Relaxed surfaces of SmRu2 (Fd-3m)

Miller indices refer to the conventional cell with roughly a = 7.6 Å. A slab's termination, or an adsorbate's site, needn't be the most stable one. Unless it was free, the lattice is the bulk crystal's, which may come from another functional.

A (111) slab with N added as an adsorbate (1 N, 16 Ru and 8 Sm atoms), relaxed in RPBE with the first 15 atoms held:
25
Lattice="5.4241 0 0 0 9.3948 0 0 0 24.3175" pbc="T T F"
Ru 4.068 2.37 6.869
Sm 1.356 3.987 6.963
Sm 4.068 8.491 7.083
Ru 4.068 4.149 8.543
Ru 0.115 1.519 8.598
Ru 2.597 1.519 8.598
Ru 0.09 6.262 8.631
Ru 2.622 6.262 8.631
Ru 1.356 8.63 8.704
Sm 4.068 8.602 10.34
Sm 1.356 3.924 10.4
Ru 4.068 5.486 10.848
Ru 1.356 0.777 10.969
Sm 4.068 2.339 11.417
Sm 1.356 7.056 11.477
Ru 2.711 0.191 13.126
Ru 4.195 6.966 13.136
Ru 2.868 4.756 13.197
Ru 5.375 4.763 13.228
Ru 5.346 0.113 13.304
Ru 1.322 2.234 13.314
N 3.885 8.487 14.327
Sm 1.743 7.317 14.772
Sm 4.085 2.44 14.883
Ru 1.421 4.037 15.021

A (111) slab (16 Ru and 8 Sm atoms), relaxed in RPBE with the first 15 atoms held:
24
Lattice="5.4241 0 0 0 9.3948 0 0 0 24.3175" pbc="T T F"
Ru 4.068 2.37 6.869
Sm 1.356 3.987 6.963
Sm 4.068 8.491 7.083
Ru 4.068 4.149 8.543
Ru 0.115 1.519 8.598
Ru 2.597 1.519 8.598
Ru 0.09 6.262 8.631
Ru 2.622 6.262 8.631
Ru 1.356 8.63 8.704
Sm 4.068 8.602 10.34
Sm 1.356 3.924 10.4
Ru 4.068 5.486 10.848
Ru 1.356 0.777 10.969
Sm 4.068 2.339 11.417
Sm 1.356 7.056 11.477
Ru 4.071 7.023 13.112
Ru 2.826 4.739 13.219
Ru 5.307 4.741 13.22
Ru 2.801 9.392 13.192
Ru 5.331 9.393 13.191
Ru 1.355 2.109 13.275
Sm 1.359 7.159 14.736
Sm 4.068 2.274 14.856
Ru 1.355 3.886 14.95
